Relaxed surfaces of Sc3BiGe12Se18 (R-3)

Miller indices refer to the conventional cell with roughly a = 6.9 Å, c = 60.1 Å. A slab's termination, or an adsorbate's site, needn't be the most stable one. Unless it was free, the lattice is the bulk crystal's, which may come from another functional.

A (0001) slab (2 Bi, 24 Ge, 6 Sc and 36 Se atoms), relaxed in r2SCAN+rVV10 with the first 38 atoms held:
68
Lattice="6.8336 0 0 0 11.8361 0 0 0 34.8978" pbc="T T F"
Sc 0 0 12.389
Sc 3.417 5.918 12.389
Se 4.652 0 13.995
Se 1.091 1.889 13.995
Se 4.508 4.029 13.995
Se 1.235 5.918 13.995
Se 4.508 7.807 13.995
Se 1.091 9.947 13.995
Ge 2.138 0.013 15.398
Ge 5.753 1.845 15.398
Ge 2.359 4.06 15.398
Ge 5.555 5.931 15.398
Ge 2.336 7.763 15.398
Ge 5.776 9.978 15.398
Se 0 0 17.327
Se 3.417 5.918 17.327
Se 3.417 1.973 17.402
Se 0 3.945 17.439
Se 0 7.891 17.402
Se 3.417 9.863 17.439
Ge 1.161 2.025 18.788
Ge 4.59 3.901 18.788
Ge 1.083 5.911 18.788
Ge 4.577 7.943 18.788
Ge 1.173 9.819 18.788
Ge 4.5 11.829 18.788
Se 5.849 1.983 20.795
Se 2.192 4.074 20.795
Se 5.626 5.779 20.795
Se 2.432 7.901 20.795
Se 5.609 9.992 20.795
Se 2.209 11.697 20.795
Sc 0 0 22.389
Bi 3.417 1.973 22.388
Sc 0 3.945 22.386
Sc 3.417 5.918 22.389
Bi 0 7.891 22.388
Sc 3.417 9.863 22.386
Se 0.022 0.001 7.586
Ge 4.804 0 9.145
Ge 0.961 1.692 9.231
Ge 0.96 10.142 9.23
Ge 1.871 5.918 9.319
Ge 4.358 4.413 9.423
Ge 4.355 7.433 9.427
Se 5.697 1.826 10.691
Se 5.696 10.01 10.691
Se 2.1 11.834 10.777
Se 2.369 4.033 10.898
Se 5.659 5.922 10.922
Se 2.364 7.804 10.901
Se 4.413 7.881 23.913
Se 4.626 11.711 23.912
Se 1.005 1.93 24.037
Se 4.657 4.092 23.953
Se 1.25 5.824 24.03
Se 1.138 9.998 24.03
Ge 6.014 9.894 25.838
Ge 2.158 7.537 25.937
Ge 2.135 0.333 25.977
Ge 5.577 2.05 26.118
Ge 2.205 3.942 26.167
Ge 5.566 5.834 26.155
Se 0.014 0.06 27.292
Se 0.015 7.814 27.262
Se 6.75 3.951 27.441
Se 3.306 2.03 27.461
Se 3.334 5.863 27.451

A (0001) slab (2 Bi, 24 Ge, 6 Sc and 36 Se atoms), relaxed in r2SCAN+rVV10 with the first 38 atoms held:
68
Lattice="6.8336 0 0 0 11.8361 0 0 0 34.8978" pbc="T T F"
Sc 0 0 12.389
Sc 3.417 5.918 12.389
Se 4.652 0 13.995
Se 1.091 1.889 13.995
Se 4.508 4.029 13.995
Se 1.235 5.918 13.995
Se 4.508 7.807 13.995
Se 1.091 9.947 13.995
Ge 2.138 0.013 15.398
Ge 5.753 1.845 15.398
Ge 2.359 4.06 15.398
Ge 5.555 5.931 15.398
Ge 2.336 7.763 15.398
Ge 5.776 9.978 15.398
Se 0 0 17.327
Se 3.417 5.918 17.327
Se 3.417 1.973 17.402
Se 0 3.945 17.439
Se 0 7.891 17.402
Se 3.417 9.863 17.439
Ge 1.161 2.025 18.788
Ge 4.59 3.901 18.788
Ge 1.083 5.911 18.788
Ge 4.577 7.943 18.788
Ge 1.173 9.819 18.788
Ge 4.5 11.829 18.788
Se 5.849 1.983 20.795
Se 2.192 4.074 20.795
Se 5.626 5.779 20.795
Se 2.432 7.901 20.795
Se 5.609 9.992 20.795
Se 2.209 11.697 20.795
Sc 0 0 22.389
Bi 3.417 1.973 22.388
Sc 0 3.945 22.386
Sc 3.417 5.918 22.389
Bi 0 7.891 22.388
Sc 3.417 9.863 22.386
Se 6.831 0.005 7.66
Ge 4.878 0.004 9.313
Ge 1.011 1.697 9.288
Ge 4.165 4.478 9.345
Ge 4.172 7.356 9.348
Ge 1.007 10.138 9.282
Ge 1.704 5.922 9.39
Se 5.783 1.872 10.771
Se 5.565 5.912 10.835
Se 5.78 9.969 10.768
Se 2.149 11.831 10.822
Se 2.286 4.036 10.945
Se 2.293 7.804 10.945
Se 4.653 4.082 23.947
Se 4.413 7.885 23.911
Se 4.625 11.712 23.91
Se 1.001 1.931 24.033
Se 1.253 5.825 24.031
Se 1.137 10 24.029
Ge 6.035 9.889 25.865
Ge 2.145 0.345 25.961
Ge 2.168 7.543 25.952
Ge 5.596 2.046 26.122
Ge 5.584 5.849 26.126
Ge 2.205 3.949 26.175
Se 0.036 0.063 27.303
Se 0.041 7.834 27.287
Se 6.756 3.947 27.443
Se 3.332 5.861 27.448
Se 3.325 2.033 27.457

A (2 -1 -1 12) slab (4 Bi, 48 Ge, 12 Sc and 72 Se atoms), relaxed in r2SCAN+rVV10 with the first 68 atoms held:
136
Lattice="11.8361 0 0 3.9454 24.222 0 0 0 28.7781" pbc="T T F"
Ge 5.804 22.334 12.729
Ge 13.936 22.347 12.748
Ge 5.963 18.276 12.8
Ge 13.757 18.283 12.811
Se 3.945 8.025 12.95
Se 4.074 12.033 12.866
Se 11.697 12.042 12.881
Se 7.881 15.91 12.892
Ge 9.871 18.327 12.875
Se 3.945 20.145 12.944
Ge 9.85 22.459 12.911
Se 3.945 24.127 12.865
Sc 5.918 1.928 12.979
Se 4.029 3.87 12.973
Se 7.807 3.87 12.973
Ge 5.931 5.619 13.046
Se 11.836 7.933 13.013
Se 7.891 7.995 12.971
Sc 5.918 14.04 12.978
Sc 9.863 14.038 12.98
Bi 13.809 14.039 12.979
Se 7.891 20.083 12.986
Se 11.836 20.052 13.007
Se 7.974 24.208 12.984
Se 11.753 24.208 12.984
Se 11.836 3.951 13.092
Ge 2.025 9.794 13.147
Ge 5.911 9.751 13.083
Se 7.901 12.168 13.065
Se 4.084 16.035 13.077
Se 11.707 16.045 13.091
Ge 1.845 5.731 13.209
Ge 9.978 5.744 13.228
Ge 9.819 9.802 13.157
Ge 7.776 0.04 15.55
Ge 4.073 0.053 15.569
Ge 7.839 20.211 15.631
Ge 11.881 20.204 15.621
Ge 11.823 0.165 15.732
Se 5.918 1.833 15.686
Se 5.779 13.97 15.701
Se 9.992 13.961 15.687
Se 13.799 17.837 15.713
Ge 3.953 20.255 15.696
Se 1.89 1.914 15.805
Se 9.947 1.914 15.805
Sc 11.836 3.856 15.8
Se 1.889 5.798 15.794
Se 9.947 5.798 15.794
Se 1.973 9.923 15.792
Se 5.918 9.861 15.834
Se 9.863 9.953 15.771
Sc 3.945 15.965 15.8
Bi 7.891 15.967 15.8
Sc 11.836 15.968 15.799
Se 5.918 21.98 15.828
Se 13.809 22.011 15.807
Se 9.863 22.072 15.765
Se 5.918 5.879 15.913
Ge 11.849 7.547 15.867
Ge 11.829 11.678 15.903
Se 13.819 14.096 15.886
Se 5.789 17.973 15.912
Se 10.002 17.963 15.898
Ge 4.06 7.672 16.049
Ge 7.763 7.659 16.03
Ge 3.901 11.729 15.978
Ge 7.943 11.722 15.968
Se 0.097 0.16 7.486
Ge 1.479 2.206 7.845
Ge 10.494 2.179 7.829
Ge 11.88 3.537 9.905
Se 10.047 10.145 10.039
Se 2.05 10.206 10.078
Se 13.821 13.874 10.099
Sc 3.976 24.174 10.129
Se 9.9 6.024 10.232
Se 1.882 6.123 10.221
Se 5.798 10.118 10.23
Se 5.858 22.252 10.245
Se 13.899 22.283 10.241
Se 1.95 1.903 10.315
Se 10.013 1.89 10.287
Se 5.885 2.059 10.307
Se 5.962 5.978 10.344
Ge 11.777 7.651 10.34
Bi 7.96 11.93 10.291
Sc 3.954 12.031 10.322
Sc 11.895 12.014 10.328
Se 5.752 14.047 10.333
Se 10.068 14.011 10.331
Ge 7.967 16.36 10.301
Se 5.977 18.053 10.302
Se 13.767 18.097 10.344
Ge 3.935 20.613 10.27
Ge 7.654 3.913 10.436
Ge 7.984 7.695 10.392
Ge 3.693 7.972 10.372
Ge 4.047 16.32 10.404
Ge 11.787 16.416 10.394
Se 9.863 18.116 10.359
Ge 4.087 3.823 10.454
Ge 10.1 1.87 18.342
Ge 1.831 1.961 18.324
Se 7.932 11.908 18.434
Se 11.836 11.89 18.419
Ge 9.912 13.59 18.384
Ge 5.817 13.685 18.375
Se 4.111 15.959 18.445
Se 11.632 15.995 18.447
Ge 6.17 22.034 18.406
Ge 13.716 22.311 18.386
Ge 9.923 22.355 18.438
Se 15.737 24.028 18.434
Se 11.869 3.725 18.471
Se 3.968 3.881 18.463
Se 7.741 3.894 18.492
Se 7.8 7.723 18.538
Se 4.005 7.754 18.534
Ge 5.928 9.393 18.508
Se 3.887 11.953 18.476
Ge 13.732 13.646 18.477
Sc 5.909 17.975 18.456
Sc 9.804 17.991 18.451
Bi 13.74 18.076 18.487
Se 4.065 19.888 18.548
Se 11.799 23.982 18.546
Sc 5.887 5.832 18.649
Se 7.981 23.883 18.557
Se 7.879 16.132 18.679
Se 7.813 19.8 18.7
Se 11.653 19.861 18.739
Ge 5.875 2.246 18.873
Ge 4.439 3.578 20.934
Ge 7.26 3.605 20.949
Se 5.821 5.624 21.292

A (2 -1 -1 12) slab (4 Bi, 48 Ge, 12 Sc and 72 Se atoms), relaxed in r2SCAN+rVV10 with the first 68 atoms held:
136
Lattice="11.8361 0 0 3.9454 24.222 0 0 0 28.7781" pbc="T T F"
Ge 5.804 22.334 12.729
Ge 13.936 22.347 12.748
Ge 5.963 18.276 12.8
Ge 13.757 18.283 12.811
Se 3.945 8.025 12.95
Se 4.074 12.033 12.866
Se 11.697 12.042 12.881
Se 7.881 15.91 12.892
Ge 9.871 18.327 12.875
Se 3.945 20.145 12.944
Ge 9.85 22.459 12.911
Se 3.945 24.127 12.865
Sc 5.918 1.928 12.979
Se 4.029 3.87 12.973
Se 7.807 3.87 12.973
Ge 5.931 5.619 13.046
Se 11.836 7.933 13.013
Se 7.891 7.995 12.971
Sc 5.918 14.04 12.978
Sc 9.863 14.038 12.98
Bi 13.809 14.039 12.979
Se 7.891 20.083 12.986
Se 11.836 20.052 13.007
Se 7.974 24.208 12.984
Se 11.753 24.208 12.984
Se 11.836 3.951 13.092
Ge 2.025 9.794 13.147
Ge 5.911 9.751 13.083
Se 7.901 12.168 13.065
Se 4.084 16.035 13.077
Se 11.707 16.045 13.091
Ge 1.845 5.731 13.209
Ge 9.978 5.744 13.228
Ge 9.819 9.802 13.157
Ge 7.776 0.04 15.55
Ge 4.073 0.053 15.569
Ge 7.839 20.211 15.631
Ge 11.881 20.204 15.621
Ge 11.823 0.165 15.732
Se 5.918 1.833 15.686
Se 5.779 13.97 15.701
Se 9.992 13.961 15.687
Se 13.799 17.837 15.713
Ge 3.953 20.255 15.696
Se 1.89 1.914 15.805
Se 9.947 1.914 15.805
Sc 11.836 3.856 15.8
Se 1.889 5.798 15.794
Se 9.947 5.798 15.794
Se 1.973 9.923 15.792
Se 5.918 9.861 15.834
Se 9.863 9.953 15.771
Sc 3.945 15.965 15.8
Bi 7.891 15.967 15.8
Sc 11.836 15.968 15.799
Se 5.918 21.98 15.828
Se 13.809 22.011 15.807
Se 9.863 22.072 15.765
Se 5.918 5.879 15.913
Ge 11.849 7.547 15.867
Ge 11.829 11.678 15.903
Se 13.819 14.096 15.886
Se 5.789 17.973 15.912
Se 10.002 17.963 15.898
Ge 4.06 7.672 16.049
Ge 7.763 7.659 16.03
Ge 3.901 11.729 15.978
Ge 7.943 11.722 15.968
Se 0.101 0.248 7.503
Ge 1.468 2.298 7.887
Ge 10.492 2.257 7.867
Ge 11.862 3.592 9.97
Se 10.049 10.153 10.021
Se 2.056 10.208 10.083
Se 13.825 13.875 10.097
Sc 3.966 24.18 10.145
Se 9.907 6.036 10.222
Se 1.884 6.131 10.219
Se 5.799 10.114 10.217
Se 5.851 22.27 10.235
Se 13.898 22.296 10.231
Se 10.006 1.921 10.32
Se 5.881 2.058 10.304
Se 5.974 6.005 10.314
Ge 11.782 7.664 10.344
Bi 7.969 11.939 10.29
Sc 3.957 12.033 10.321
Sc 11.895 12.015 10.327
Se 5.746 14.049 10.333
Se 10.071 14.015 10.328
Ge 7.968 16.365 10.3
Se 5.974 18.052 10.303
Se 13.765 18.099 10.345
Ge 3.933 20.627 10.264
Se 1.938 1.946 10.358
Ge 7.652 3.906 10.441
Ge 7.968 7.698 10.4
Ge 3.718 7.979 10.383
Ge 4.042 16.318 10.404
Ge 11.786 16.418 10.396
Se 9.865 18.117 10.354
Ge 4.058 3.799 10.46
Ge 10.102 1.877 18.337
Ge 1.86 1.985 18.318
Se 3.98 3.838 18.42
Se 7.934 11.907 18.433
Se 11.834 11.889 18.424
Ge 9.914 13.587 18.382
Ge 5.821 13.688 18.374
Se 4.117 15.956 18.445
Se 11.628 15.991 18.45
Ge 6.145 22.026 18.395
Ge 9.917 22.342 18.434
Ge 13.732 22.308 18.378
Se 11.873 3.726 18.474
Se 7.748 3.863 18.458
Se 4.012 7.736 18.543
Se 7.802 7.71 18.547
Ge 5.93 9.379 18.514
Se 3.889 11.954 18.475
Ge 13.732 13.641 18.478
Sc 5.906 17.973 18.457
Sc 9.804 17.99 18.451
Bi 13.73 18.067 18.488
Se 15.725 24.001 18.464
Sc 5.897 5.826 18.633
Se 4.064 19.891 18.561
Se 7.98 23.875 18.559
Se 11.793 23.969 18.556
Se 7.875 16.13 18.682
Se 7.807 19.798 18.696
Ge 5.893 2.192 18.808
Se 11.651 19.853 18.758
Ge 4.45 3.486 20.892
Ge 7.262 3.527 20.911
Se 5.818 5.536 21.275

A (0001) slab (1 Bi, 12 Ge, 3 Sc and 18 Se atoms), relaxed in r2SCAN+rVV10 with the first 18 atoms held:
34
Lattice="6.8336 0 0 -3.4168 5.9181 0 0 0 32.9688" pbc="T T F"
Se 4.652 0 12.066
Se 1.091 1.889 12.066
Se -2.326 4.029 12.066
Ge 2.138 0.013 13.469
Ge 5.753 1.845 13.469
Ge 2.359 4.06 13.469
Se 0 0 15.398
Se 3.417 1.973 15.473
Se 0 3.945 15.51
Ge 1.161 2.025 16.859
Ge -2.243 3.901 16.859
Ge 1.083 5.911 16.859
Se -0.984 1.983 18.866
Se 2.192 4.074 18.866
Se -1.208 5.779 18.866
Sc 0 0 20.46
Bi 3.417 1.973 20.459
Sc 0 3.945 20.457
Ge 5.196 0 7.337
Ge 0.819 1.418 7.337
Ge -2.598 4.499 7.337
Se -1.094 1.896 8.879
Se 2.322 4.023 8.879
Se -1.228 5.917 8.879
Sc 0 0 10.327
Se 0.979 1.969 22.031
Se -2.201 4.086 22.031
Se 1.222 5.781 22.031
Ge -1.127 1.971 24.143
Ge 2.273 3.957 24.143
Ge -1.147 5.908 24.143
Se 0 0 25.437
Se 3.417 1.973 25.436
Se 0 3.945 25.434

A (11-20) slab (4 Bi, 48 Ge, 12 Sc and 72 Se atoms), relaxed in r2SCAN+rVV10:
136
Lattice="11.8361 0 0 3.9454 19.9978 0 0 0 29.5342" pbc="T T F"
Se 11.821 1.457 7.449
Se 11.687 11.276 7.482
Ge 3.97 16.867 7.748
Se 5.747 8.289 8.402
Ge 13.397 12.947 8.353
Ge 1.694 2.894 8.563
Ge 10.068 2.905 8.554
Se 1.941 8.293 8.628
Se 13.894 18.21 8.585
Se 5.815 18.274 8.589
Ge 10.001 12.861 8.673
Ge 5.9 13.621 8.795
Se 11.738 14.547 9.432
Se 11.785 4.73 9.484
Se 3.977 4.97 9.533
Se 7.827 4.85 9.587
Bi 7.604 9.824 9.564
Sc 15.743 19.854 9.577
Sc 3.915 9.64 9.668
Sc 12.102 9.988 9.711
Se 7.768 14.877 9.694
Se 3.976 14.997 9.778
Ge 9.694 6.126 10.546
Ge 5.865 6.313 10.478
Ge 2.146 6.406 10.452
Se 13.967 11.599 10.455
Se 5.741 11.531 10.64
Se 1.876 1.572 10.7
Se 9.919 1.571 10.696
Se 5.881 1.588 10.799
Se 10.09 11.474 10.837
Ge 5.813 16.936 10.76
Ge 13.901 17.042 10.846
Ge 9.883 17.003 11.041
Ge 11.831 3.031 11.701
Ge 4.038 3.072 11.703
Ge 7.721 3.051 11.692
Se 4.061 8.335 11.869
Se 11.723 8.357 11.899
Se 7.861 8.46 11.928
Ge 11.798 13.545 11.882
Ge 7.887 13.717 11.932
Se 3.905 18.376 11.855
Se 8.032 18.377 11.972
Se 11.786 18.411 12.038
Ge 3.975 13.708 12.119
Se 9.84 5.038 12.912
Se 9.895 15.096 12.911
Sc 5.897 0.07 13.031
Se 5.886 4.904 13.039
Se 1.892 4.906 13.1
Sc 9.9 9.934 13.071
Sc 5.896 9.965 13.08
Se 13.834 14.935 13.144
Se 5.937 15.023 13.118
Bi 13.772 9.95 13.186
Ge 11.833 6.363 13.938
Se 7.882 11.542 14.015
Se 3.988 1.619 14.099
Se 7.809 1.616 14.13
Ge 3.852 6.262 14.139
Ge 7.844 6.306 14.083
Se 11.808 1.531 14.253
Se 4.118 11.57 14.307
Se 11.692 11.581 14.263
Ge 7.966 17.072 14.321
Ge 11.824 17.123 14.279
Ge 3.964 16.996 14.45
Ge 5.9 3.002 15.084
Ge 1.897 2.926 15.213
Se 5.745 8.428 15.227
Ge 9.876 2.874 15.255
Se 10.007 8.417 15.271
Se 9.892 18.467 15.281
Ge 6.011 13.736 15.395
Se 5.875 18.379 15.435
Se 13.891 18.382 15.404
Se 1.981 8.456 15.52
Ge 13.856 13.692 15.451
Ge 9.866 13.635 15.596
Bi 7.928 10.048 16.349
Se 3.927 4.975 16.417
Se 7.865 5.063 16.391
Se 7.971 15.091 16.434
Sc 3.968 10.033 16.454
Sc 11.8 10.064 16.463
Se 3.977 15.094 16.495
Sc 3.966 19.928 16.503
Se 11.804 4.902 16.623
Se 11.859 14.96 16.622
Ge 5.888 6.29 17.415
Se 9.914 1.587 17.496
Se 1.832 1.621 17.562
Ge 1.976 6.281 17.602
Se 13.838 11.538 17.606
Se 9.977 11.641 17.636
Se 5.958 1.622 17.679
Ge 9.902 6.453 17.652
Se 5.802 11.663 17.665
Ge 5.825 16.926 17.831
Ge 13.979 16.947 17.842
Ge 9.869 16.967 17.833
Ge 11.816 2.994 18.494
Ge 7.798 2.956 18.689
Se 11.609 8.524 18.697
Se 3.983 18.41 18.735
Ge 4.051 3.061 18.774
Se 7.987 18.426 18.834
Se 11.781 18.426 18.839
Se 4.123 8.467 18.894
Ge 12.006 13.872 18.988
Se 7.732 8.399 19.08
Ge 7.717 13.592 19.082
Ge 3.999 13.685 19.056
Se 5.888 5.001 19.756
Se 2.096 5.12 19.84
Sc 9.598 10.01 19.823
Sc 5.949 10.358 19.866
Se 13.873 15.148 19.947
Sc 5.957 0.144 19.957
Bi 2.259 10.174 19.971
Se 5.886 15.028 20.002
Se 9.962 5.451 20.102
Se 9.914 15.268 20.05
Ge 3.964 6.377 20.739
Se 4.049 1.724 20.945
Se 7.806 1.788 20.949
Ge 11.699 7.137 20.861
Se 7.922 11.705 20.906
Ge 8.17 17.104 20.971
Ge 11.631 17.093 20.98
Se 4.117 11.709 21.132
Ge 8.302 7.051 21.181
Ge 5.894 3.13 21.786
Se 10.012 8.722 22.052
Se 9.879 18.541 22.085

A (01-15) slab (2 Bi, 24 Ge, 6 Sc and 36 Se atoms), relaxed in r2SCAN+rVV10 with the first 27 atoms held:
68
Lattice="6.8336 0 0 3.4168 22.298 0 0 0 26.2035" pbc="T T F"
Ge 2.243 1.744 11.115
Se 4.652 10.65 11.158
Sc 6.834 19.92 11.332
Se 5.743 6.932 11.432
Ge 7.994 15.844 11.463
Se 6.834 2.934 11.752
Ge 2.138 11.914 11.767
Se 4.624 21.412 11.913
Se 5.849 17.625 12.388
Se 6.834 13.638 12.633
Ge 4.475 4.714 12.758
Ge 5.751 0.855 12.918
Se 7.924 9.814 12.853
Bi 3.417 19.049 13.102
Ge 4.5 14.945 13.285
Se 2.326 5.986 13.35
Ge 5.776 11.086 13.446
Se 3.417 2.162 13.571
Se 7.818 20.473 13.815
Se 9.043 16.686 14.291
Ge 1.279 3.886 14.436
Se 3.417 12.866 14.451
Ge 5.673 22.254 14.741
Se 4.508 8.867 14.772
Sc 6.834 18.178 14.872
Se 5.599 5.15 15.045
Ge 8.007 14.056 15.088
Ge 1.207 7.164 7.669
Ge 2.189 3.325 7.806
Bi 6.681 21.724 7.945
Se 5.983 8.483 8.032
Se 6.973 4.676 8.233
Se 1.032 0.917 8.432
Se 5.547 19.46 8.819
Ge 4.724 6.609 9.173
Se 6.886 15.427 9.29
Ge 5.741 2.702 9.484
Se 7.964 11.529 9.493
Sc 3.476 20.854 9.722
Se 2.293 7.753 9.839
Se 3.415 3.802 9.979
Ge 4.857 16.606 9.985
Ge 5.93 12.878 10.217
Se 7.994 22.231 10.254
Se 8.974 18.739 10.361
Sc 6.836 9.356 10.479
Se 3.47 14.671 10.88
Ge 1.139 5.692 10.964
Se 6.841 1.223 15.077
Ge 2.334 10.258 15.508
Se 4.606 19.464 15.617
Sc 3.433 6.601 15.848
Ge 4.341 2.922 16.001
Se 5.567 15.937 15.98
Se 6.944 11.992 16.145
Ge 8.642 21.098 16.343
Se 8.041 8.059 16.395
Sc 3.311 17.26 16.505
Se 2.308 4.27 16.668
Ge 4.467 13.679 16.702
Se 3.267 0.262 16.927
Ge 5.528 9.278 17.008
Se 8.016 18.73 17.174
Se 2.29 14.849 17.531
Se 3.32 11.007 17.901
Se 4.377 7.323 18.196
Ge 8.103 12.543 18.287
Ge 2.29 8.673 18.604
